Relaxed structures: Fd-3m HfW2(110) on Fm-3m Cu(110)

2 cells of HfW2(110) on 9 of Cu(110), with [001] along [1-10]; the film is strained by +0.2% and +0.2% in the plane and +0.0% along its normal. The learned potential PET-MAD placed the film on the substrate, for up to three pairs of terminations. DFT then relaxed up to 6 Å on each side of the interface, with the rest of the substrate held and the rest of the film rigid, and the same atoms of each slab alone.

The interface (90 Cu, 20 Hf and 40 W atoms), relaxed in r2SCAN+rVV10:
150
Lattice="7.5718 0 0 0 10.7081 0 0 0 38.4" pbc="T T F"
Cu 1.266 1.783 7.095
Cu 3.789 1.783 7.095
Cu 6.313 1.783 7.095
Cu 1.266 5.352 7.095
Cu 3.789 5.352 7.095
Cu 6.313 5.352 7.095
Cu 1.266 8.921 7.095
Cu 3.789 8.921 7.095
Cu 6.313 8.921 7.095
Cu 0.004 3.568 8.23
Cu 2.528 3.568 8.23
Cu 5.052 3.568 8.23
Cu 0.004 7.137 8.23
Cu 2.528 7.137 8.23
Cu 5.052 7.137 8.23
Cu 0.004 10.706 8.23
Cu 2.528 10.706 8.23
Cu 5.052 10.706 8.23
Cu 1.267 1.785 9.528
Cu 3.791 1.785 9.528
Cu 6.315 1.785 9.528
Cu 1.267 5.354 9.528
Cu 3.791 5.354 9.528
Cu 6.315 5.354 9.528
Cu 1.267 8.924 9.528
Cu 3.791 8.924 9.528
Cu 6.315 8.924 9.528
Cu 0.001 0 10.763
Cu 2.525 0 10.763
Cu 5.049 0 10.763
Cu 0.001 3.569 10.763
Cu 2.525 3.569 10.763
Cu 5.049 3.569 10.763
Cu 0.001 7.139 10.763
Cu 2.525 7.139 10.763
Cu 5.049 7.139 10.763
Cu 1.262 1.785 12.001
Cu 3.786 1.785 12.001
Cu 6.31 1.785 12.001
Cu 1.262 5.354 12.001
Cu 3.786 5.354 12.001
Cu 6.31 5.354 12.001
Cu 1.262 8.924 12.001
Cu 3.786 8.924 12.001
Cu 6.31 8.924 12.001
Cu 5.047 0 13.246
Cu 7.57 0.004 13.257
Cu 2.523 3.594 13.285
Cu 5.037 3.587 13.268
Cu 7.57 3.59 13.257
Cu 2.524 7.117 13.256
Cu 5.056 7.121 13.268
Cu 7.57 7.114 13.285
Cu 2.524 10.704 13.257
Cu 1.276 1.805 14.477
Cu 3.771 1.792 14.496
Cu 6.288 1.816 14.489
Cu 1.243 8.902 14.478
Cu 3.803 8.891 14.49
Cu 6.321 8.915 14.496
Cu 6.302 5.343 14.552
Cu 1.26 5.353 14.573
Cu 3.79 5.364 14.552
Cu 7.554 0.093 15.735
Cu 2.536 10.614 15.735
Cu 5.045 10.707 15.714
Cu 0.008 3.551 15.754
Cu 5.035 3.574 15.801
Cu 5.056 7.132 15.801
Cu 2.51 7.155 15.752
Cu 2.558 3.614 15.851
Cu 7.533 7.093 15.854
Cu 1.471 1.697 16.886
Cu 3.792 1.678 16.938
Cu 1.046 9.013 16.886
Cu 6.297 9.027 16.939
Cu 6.265 1.746 17
Cu 3.823 8.959 17
Cu 6.288 5.264 17.124
Cu 1.258 5.351 17.147
Cu 3.8 5.441 17.124
Cu 0.25 3.212 18.119
Cu 2.262 7.489 18.115
Cu 4.854 3.284 18.331
Cu 5.233 7.419 18.331
Cu 5.044 10.706 18.344
Cu 0.218 0.82 18.642
Cu 2.507 3.824 18.596
Cu 0.008 6.877 18.598
Cu 2.299 9.875 18.649
W 3.157 1.409 19.476
W 6.928 9.291 19.477
W 6.565 4.527 19.619
W 3.519 6.177 19.619
W 1.184 2.689 20.71
W 1.257 5.35 20.681
W 1.33 8.011 20.712
Hf 5.957 1.348 20.751
Hf 4.129 9.353 20.753
W 1.257 10.705 20.827
Hf 4.059 3.913 20.977
Hf 6.026 6.788 20.978
W 3.146 1.321 22.104
W 6.933 4.019 22.099
W 3.153 6.681 22.1
W 6.941 9.38 22.104
Hf 0.307 1.332 23.442
Hf 2.207 9.369 23.442
W 5.044 2.667 23.485
Hf 2.181 4 23.461
W 5.043 5.35 23.517
Hf 0.332 6.7 23.461
W 5.042 8.034 23.485
W 5.043 10.704 23.451
W 3.15 1.334 24.8
W 6.935 4.012 24.801
W 3.15 6.688 24.8
W 6.935 9.366 24.801
Hf 5.99 1.335 26.136
W 1.258 2.673 26.135
Hf 4.096 4.013 26.137
W 1.256 5.35 26.136
Hf 5.99 6.689 26.136
W 1.258 8.027 26.135
Hf 4.096 9.367 26.137
W 1.256 10.704 26.136
W 3.158 1.335 27.453
W 6.932 4.012 27.455
W 3.158 6.689 27.453
W 6.932 9.366 27.455
Hf 0.345 1.334 28.814
W 5.045 2.673 28.818
Hf 2.173 4.011 28.814
W 5.046 5.351 28.818
Hf 0.345 6.688 28.814
W 5.045 8.027 28.818
Hf 2.173 9.366 28.814
W 5.046 10.705 28.818
W 3.161 1.335 30.208
W 6.936 4.013 30.215
W 3.161 6.689 30.208
W 6.936 9.367 30.215
Hf 6.053 1.337 31.286
Hf 4.043 4.013 31.284
Hf 6.053 6.691 31.286
Hf 4.043 9.367 31.284
W 1.262 -0.001 31.361
W 1.263 2.672 31.362
W 1.262 5.353 31.361
W 1.263 8.026 31.362

The strained slab of Fd-3m HfW2(110) alone (20 Hf and 40 W atoms), relaxed in r2SCAN+rVV10:
60
Lattice="7.5718 0 0 0 10.7081 0 0 0 25.6" pbc="T T F"
W 3.273 1.33 6.944
W 6.806 4.007 6.944
W 3.273 6.684 6.944
W 6.806 9.361 6.944
W 1.254 2.669 8.021
W 1.254 5.346 8.021
W 1.254 8.023 8.021
W 1.254 10.7 8.021
Hf 5.982 1.331 8.159
Hf 4.098 4.008 8.159
Hf 5.982 6.685 8.159
Hf 4.097 9.362 8.159
W 3.147 1.331 9.408
W 6.932 4.008 9.409
W 3.147 6.685 9.408
W 6.932 9.362 9.409
Hf 0.313 1.331 10.743
Hf 2.194 4.008 10.743
Hf 0.313 6.685 10.743
Hf 2.194 9.362 10.743
W 5.04 2.669 10.788
W 5.04 5.346 10.788
W 5.04 8.024 10.788
W 5.04 10.7 10.788
W 3.147 1.33 12.095
W 6.932 4.008 12.095
W 3.147 6.684 12.095
W 6.932 9.362 12.095
Hf 5.987 1.331 13.43
W 1.255 2.669 13.43
Hf 4.093 4.009 13.431
W 1.254 5.346 13.431
Hf 5.987 6.686 13.43
W 1.255 8.023 13.43
Hf 4.093 9.363 13.431
W 1.254 10.7 13.431
W 3.155 1.331 14.748
W 6.929 4.008 14.75
W 3.155 6.685 14.748
W 6.929 9.362 14.75
Hf 0.342 1.33 16.109
W 5.043 2.67 16.113
Hf 2.17 4.008 16.109
W 5.043 5.347 16.112
Hf 0.342 6.684 16.109
W 5.043 8.024 16.113
Hf 2.17 9.362 16.109
W 5.043 10.701 16.112
W 3.159 1.331 17.503
W 6.933 4.009 17.509
W 3.159 6.686 17.503
W 6.933 9.363 17.509
Hf 6.05 1.333 18.581
Hf 4.04 4.01 18.579
Hf 6.05 6.687 18.581
Hf 4.04 9.364 18.579
W 1.26 2.668 18.657
W 1.259 5.349 18.656
W 1.26 8.022 18.657
W 1.259 10.704 18.656

The interface (90 Cu, 20 Hf and 40 W atoms), relaxed in r2SCAN+rVV10:
150
Lattice="7.5718 0 0 0 10.7081 0 0 0 38.4" pbc="T T F"
Cu 1.266 1.783 6.638
Cu 3.789 1.783 6.638
Cu 6.313 1.783 6.638
Cu 1.266 5.352 6.638
Cu 3.789 5.352 6.638
Cu 6.313 5.352 6.638
Cu 1.266 8.921 6.638
Cu 3.789 8.921 6.638
Cu 6.313 8.921 6.638
Cu 0.004 3.568 7.774
Cu 2.528 3.568 7.774
Cu 5.052 3.568 7.774
Cu 0.004 7.137 7.774
Cu 2.528 7.137 7.774
Cu 5.052 7.137 7.774
Cu 0.004 10.706 7.774
Cu 2.528 10.706 7.774
Cu 5.052 10.706 7.774
Cu 1.267 1.785 9.071
Cu 3.791 1.785 9.071
Cu 6.315 1.785 9.071
Cu 1.267 5.354 9.071
Cu 3.791 5.354 9.071
Cu 6.315 5.354 9.071
Cu 1.267 8.924 9.071
Cu 3.791 8.924 9.071
Cu 6.315 8.924 9.071
Cu 0.001 0 10.306
Cu 2.525 0 10.306
Cu 5.049 0 10.306
Cu 0.001 3.569 10.306
Cu 2.525 3.569 10.306
Cu 5.049 3.569 10.306
Cu 0.001 7.139 10.306
Cu 2.525 7.139 10.306
Cu 5.049 7.139 10.306
Cu 1.262 1.785 11.544
Cu 3.786 1.785 11.544
Cu 6.31 1.785 11.544
Cu 1.262 5.354 11.544
Cu 3.786 5.354 11.544
Cu 6.31 5.354 11.544
Cu 1.262 8.924 11.544
Cu 3.786 8.924 11.544
Cu 6.31 8.924 11.544
Cu 2.51 3.594 12.822
Cu 5.052 3.598 12.789
Cu 7.569 3.609 12.84
Cu 0.009 7.13 12.844
Cu 2.512 7.133 12.807
Cu 5.054 7.136 12.796
Cu 0 10.674 12.837
Cu 2.51 10.691 12.778
Cu 5.057 10.684 12.798
Cu 1.236 1.809 14.041
Cu 3.783 1.798 13.966
Cu 6.308 1.799 14.017
Cu 3.774 5.371 14.026
Cu 3.786 8.896 14.011
Cu 1.261 5.392 14.135
Cu 6.32 5.415 14.115
Cu 6.327 8.847 14.13
Cu 1.248 8.857 14.143
Cu 2.498 10.704 15.206
Cu 5.056 3.639 15.264
Cu 5.045 7.121 15.328
Cu 5.08 10.645 15.268
Cu 7.566 10.625 15.34
Cu 2.468 3.589 15.378
Cu 7.552 3.731 15.4
Cu 2.498 7.129 15.354
Cu 0.003 7.068 15.59
Cu 3.894 1.779 16.309
Cu 6.354 1.814 16.392
Cu 1.085 1.862 16.444
Cu 3.753 8.936 16.448
Cu 3.699 5.335 16.461
Cu 6.278 5.337 16.812
Cu 1.254 8.87 16.792
Cu 6.266 8.905 16.778
Cu 2.468 0.34 17.554
Cu 1.024 4.804 17.63
Cu 5.208 0.328 17.796
Cu 5.158 3.367 17.751
Cu 4.957 7.097 17.793
Cu 2.485 7.116 17.907
Cu 0.089 10.652 17.86
Cu 2.581 2.719 17.972
Cu 7.304 7.174 18.454
Cu 7.013 2.095 18.789
W 3.501 4.859 18.881
W 3.625 9.461 18.887
W 1.431 8.661 19.915
W 1.492 0.64 20.009
Hf 6.262 4.674 20.019
Hf 4.318 1.923 20.06
W 1.458 3.328 20.095
W 1.487 5.991 20.067
Hf 6.24 9.934 20.103
Hf 4.328 7.238 20.324
W 7.221 7.315 21.333
W 7.198 1.948 21.36
W 3.414 4.595 21.428
W 3.381 9.994 21.373
W 5.299 0.605 22.701
Hf 2.439 1.943 22.702
W 5.31 3.278 22.707
Hf 0.561 4.625 22.714
Hf 0.566 9.981 22.693
W 5.321 5.954 22.755
Hf 2.427 7.303 22.752
W 5.303 8.642 22.752
W 7.189 1.94 24.067
W 3.407 4.612 24.078
W 7.199 7.303 24.067
W 3.398 9.986 24.06
W 1.509 0.606 25.402
Hf 4.348 1.945 25.403
W 1.508 3.283 25.403
Hf 6.241 4.622 25.402
W 1.509 5.96 25.402
Hf 4.348 7.299 25.403
W 1.508 8.637 25.403
Hf 6.241 9.976 25.402
W 7.196 1.944 26.731
W 3.409 4.621 26.721
W 7.196 7.298 26.731
W 3.409 9.975 26.721
W 5.323 0.618 28.064
Hf 2.422 1.944 28.086
W 5.324 3.269 28.062
Hf 0.567 4.62 28.11
W 5.323 5.972 28.064
Hf 2.422 7.298 28.086
W 5.324 8.623 28.062
Hf 0.567 9.975 28.11
W 3.414 4.621 29.35
W 3.414 9.976 29.35
W 7.199 1.944 29.526
W 7.199 7.298 29.526
Hf 4.269 1.944 30.628
Hf 6.176 4.624 30.62
Hf 4.269 7.298 30.628
Hf 6.176 9.978 30.62
W 1.498 0.624 30.74
W 1.495 3.264 30.734
W 1.498 5.978 30.74
W 1.495 8.618 30.734
W 3.444 4.621 31.809
W 3.444 9.975 31.809

The strained slab of Fd-3m HfW2(110) alone (20 Hf and 40 W atoms), relaxed in r2SCAN+rVV10:
60
Lattice="7.5718 0 0 0 10.7081 0 0 0 25.92" pbc="T T F"
W 3.433 4.625 6.513
W 3.434 9.979 6.512
W 1.499 0.626 7.619
W 1.5 3.269 7.621
W 1.5 5.982 7.62
W 1.499 8.625 7.62
Hf 4.271 1.949 7.732
Hf 6.185 4.626 7.716
Hf 4.271 7.303 7.732
Hf 6.185 9.98 7.717
W 7.232 1.948 8.876
W 7.232 7.303 8.876
W 3.386 4.626 8.992
W 3.386 9.98 8.991
W 5.306 0.615 10.291
Hf 2.438 1.948 10.288
W 5.306 3.282 10.291
Hf 0.563 4.625 10.263
W 5.306 5.968 10.291
Hf 2.438 7.303 10.288
W 5.306 8.636 10.292
Hf 0.563 9.979 10.264
W 7.202 1.948 11.615
W 3.402 4.625 11.642
W 7.202 7.302 11.615
W 3.402 9.979 11.642
W 1.515 0.61 12.961
Hf 4.354 1.949 12.962
W 1.514 3.286 12.962
Hf 6.248 4.626 12.961
W 1.515 5.964 12.961
Hf 4.354 7.303 12.962
W 1.514 8.64 12.962
Hf 6.248 9.98 12.961
W 7.202 1.948 14.29
W 3.415 4.625 14.28
W 7.202 7.302 14.29
W 3.415 9.979 14.28
W 5.329 0.621 15.623
Hf 2.429 1.948 15.645
W 5.33 3.273 15.621
W 5.329 5.976 15.623
Hf 2.429 7.302 15.645
W 5.33 8.627 15.621
Hf 0.573 4.624 15.669
Hf 0.573 9.978 15.669
W 3.42 4.625 16.91
W 3.42 9.979 16.91
W 7.205 1.948 17.085
W 7.205 7.302 17.085
Hf 4.275 1.948 18.187
Hf 6.183 4.627 18.179
Hf 4.275 7.302 18.187
Hf 6.183 9.982 18.179
W 1.504 0.628 18.299
W 1.501 3.268 18.293
W 1.504 5.982 18.299
W 1.501 8.622 18.293
W 3.45 4.625 19.368
W 3.45 9.979 19.368

The interface (90 Cu, 20 Hf and 40 W atoms), relaxed in r2SCAN+rVV10:
150
Lattice="7.5718 0 0 0 10.7081 0 0 0 38.4" pbc="T T F"
Cu 1.266 1.783 6.811
Cu 3.789 1.783 6.811
Cu 6.313 1.783 6.811
Cu 1.266 5.352 6.811
Cu 3.789 5.352 6.811
Cu 6.313 5.352 6.811
Cu 1.266 8.921 6.811
Cu 3.789 8.921 6.811
Cu 6.313 8.921 6.811
Cu 0.004 3.568 7.946
Cu 2.528 3.568 7.946
Cu 5.052 3.568 7.946
Cu 0.004 7.137 7.946
Cu 2.528 7.137 7.946
Cu 5.052 7.137 7.946
Cu 0.004 10.706 7.946
Cu 2.528 10.706 7.946
Cu 5.052 10.706 7.946
Cu 1.267 1.785 9.244
Cu 3.791 1.785 9.244
Cu 6.315 1.785 9.244
Cu 1.267 5.354 9.244
Cu 3.791 5.354 9.244
Cu 6.315 5.354 9.244
Cu 1.267 8.924 9.244
Cu 3.791 8.924 9.244
Cu 6.315 8.924 9.244
Cu 0.001 0 10.479
Cu 2.525 0 10.479
Cu 5.049 0 10.479
Cu 0.001 3.569 10.479
Cu 2.525 3.569 10.479
Cu 5.049 3.569 10.479
Cu 0.001 7.139 10.479
Cu 2.525 7.139 10.479
Cu 5.049 7.139 10.479
Cu 1.262 1.785 11.717
Cu 3.786 1.785 11.717
Cu 6.31 1.785 11.717
Cu 1.262 5.354 11.717
Cu 3.786 5.354 11.717
Cu 6.31 5.354 11.717
Cu 1.262 8.924 11.717
Cu 3.786 8.924 11.717
Cu 6.31 8.924 11.717
Cu 2.514 0 12.96
Cu 5.051 0 12.982
Cu 7.567 0 12.967
Cu 2.517 3.58 12.956
Cu 5.054 3.579 12.976
Cu 7.558 3.585 13.011
Cu 2.517 7.128 12.956
Cu 5.054 7.129 12.976
Cu 7.558 7.123 13.011
Cu 1.245 1.813 14.232
Cu 3.78 1.795 14.217
Cu 3.789 5.354 14.23
Cu 1.245 8.895 14.232
Cu 3.78 8.913 14.217
Cu 6.303 1.803 14.259
Cu 1.223 5.354 14.266
Cu 6.314 5.354 14.33
Cu 6.303 8.905 14.259
Cu 2.51 0 15.411
Cu 7.554 0 15.432
Cu 2.51 3.603 15.416
Cu 2.51 7.105 15.415
Cu 5.035 0 15.494
Cu 5.048 3.579 15.478
Cu 5.048 7.129 15.477
Cu 7.527 3.581 15.641
Cu 7.527 7.127 15.641
Cu 1.262 1.727 16.718
Cu 3.71 1.766 16.692
Cu 3.71 8.941 16.691
Cu 1.262 8.98 16.717
Cu 6.274 1.753 16.787
Cu 1.168 5.354 16.789
Cu 3.926 5.354 16.777
Cu 6.274 8.954 16.786
Cu 6.455 5.354 17.55
Cu 2.483 3.684 17.782
Cu 2.483 7.023 17.782
Cu 2.5 -0.001 17.925
Cu 7.42 -0.001 17.899
Cu 4.954 3.373 17.898
Cu 4.953 7.335 17.898
Cu 4.822 -0.001 18.037
Cu 0.261 2.991 18.467
Cu 0.262 7.72 18.468
W 6.072 1.392 19.815
Hf 1.249 5.354 19.833
W 6.072 9.316 19.816
Hf 3.218 2.571 19.956
W 5.997 4.07 19.99
W 5.997 6.638 19.99
Hf 3.218 8.137 19.956
Hf 1.198 0 20.085
W 4.17 0 21.076
W 0.328 2.7 21.164
W 4.096 5.354 21.19
W 0.328 8.008 21.164
Hf 6.94 0 22.516
W 2.25 1.337 22.513
Hf 5.089 2.66 22.513
W 2.231 4.012 22.494
Hf 6.964 5.354 22.53
W 2.231 6.696 22.494
Hf 5.089 8.047 22.513
W 2.25 9.371 22.513
W 4.148 0 23.833
W 0.35 2.677 23.857
W 4.125 5.354 23.858
W 0.35 8.03 23.857
Hf 1.293 0 25.189
W 6.025 1.338 25.188
Hf 3.187 2.677 25.188
W 6.026 4.015 25.187
Hf 1.293 5.354 25.189
W 6.025 6.692 25.188
Hf 3.187 8.031 25.188
W 6.026 9.369 25.187
W 4.133 -0.001 26.524
W 0.346 2.677 26.525
W 4.133 5.353 26.524
W 0.346 8.031 26.525
W 2.241 1.338 27.837
W 2.241 4.015 27.838
W 2.241 6.692 27.837
W 2.241 9.369 27.838
Hf 6.97 0.001 27.901
Hf 5.083 2.676 27.9
Hf 6.97 5.355 27.901
Hf 5.083 8.031 27.9
W 4.124 0 29.21
W 0.358 2.678 29.213
W 4.124 5.354 29.21
W 0.358 8.032 29.213
Hf 1.282 0.003 30.474
Hf 3.199 2.679 30.472
Hf 1.282 5.356 30.474
Hf 3.199 8.033 30.472
W 6.023 1.334 30.619
W 6.029 4.009 30.617
W 6.023 6.688 30.619
W 6.029 9.363 30.617
W 0.506 2.674 31.676
W 3.98 5.349 31.674
W 0.506 8.028 31.676
W 3.98 10.703 31.674

The strained slab of Fd-3m HfW2(110) alone (20 Hf and 40 W atoms), relaxed in r2SCAN+rVV10:
60
Lattice="7.5718 0 0 0 10.7081 0 0 0 25.6" pbc="T T F"
W 5.985 1.336 6.934
W 5.986 4.013 6.934
W 5.985 6.69 6.935
W 5.987 9.367 6.934
Hf 3.214 2.675 7.004
Hf 1.186 5.352 7.005
Hf 3.214 8.029 7.005
Hf 1.186 10.706 7.005
W 0.285 2.675 8.135
W 4.114 5.352 8.135
W 0.285 8.029 8.135
W 4.114 10.706 8.135
W 2.2 1.337 9.488
Hf 5.067 2.675 9.49
W 2.2 4.014 9.488
Hf 6.904 5.352 9.491
W 2.2 6.691 9.489
Hf 5.067 8.029 9.49
W 2.2 9.368 9.488
Hf 6.904 10.706 9.491
W 0.31 2.675 10.845
W 4.09 5.352 10.845
W 0.31 8.029 10.845
W 4.09 10.706 10.845
W 5.985 1.336 12.17
Hf 3.147 2.675 12.169
W 5.986 4.013 12.169
Hf 1.253 5.353 12.17
W 5.985 6.69 12.17
Hf 3.147 8.03 12.169
W 5.986 9.367 12.169
Hf 1.253 10.707 12.17
W 0.306 2.675 13.506
W 4.093 5.351 13.506
W 0.306 8.029 13.506
W 4.093 10.705 13.506
W 2.2 1.336 14.819
W 2.2 4.013 14.82
W 2.2 6.69 14.819
W 2.2 9.367 14.82
Hf 5.043 2.675 14.882
Hf 6.929 5.353 14.883
Hf 5.043 8.029 14.882
Hf 6.929 10.707 14.883
W 0.318 2.676 16.195
W 4.084 5.352 16.192
W 0.318 8.03 16.195
W 4.084 10.706 16.192
Hf 1.242 0.001 17.456
Hf 3.159 2.677 17.454
Hf 1.242 5.355 17.456
Hf 3.159 8.031 17.454
W 5.983 1.332 17.601
W 5.989 4.007 17.599
W 5.983 6.686 17.601
W 5.989 9.361 17.599
W 0.466 2.672 18.658
W 3.94 5.347 18.656
W 0.466 8.026 18.658
W 3.94 10.701 18.656
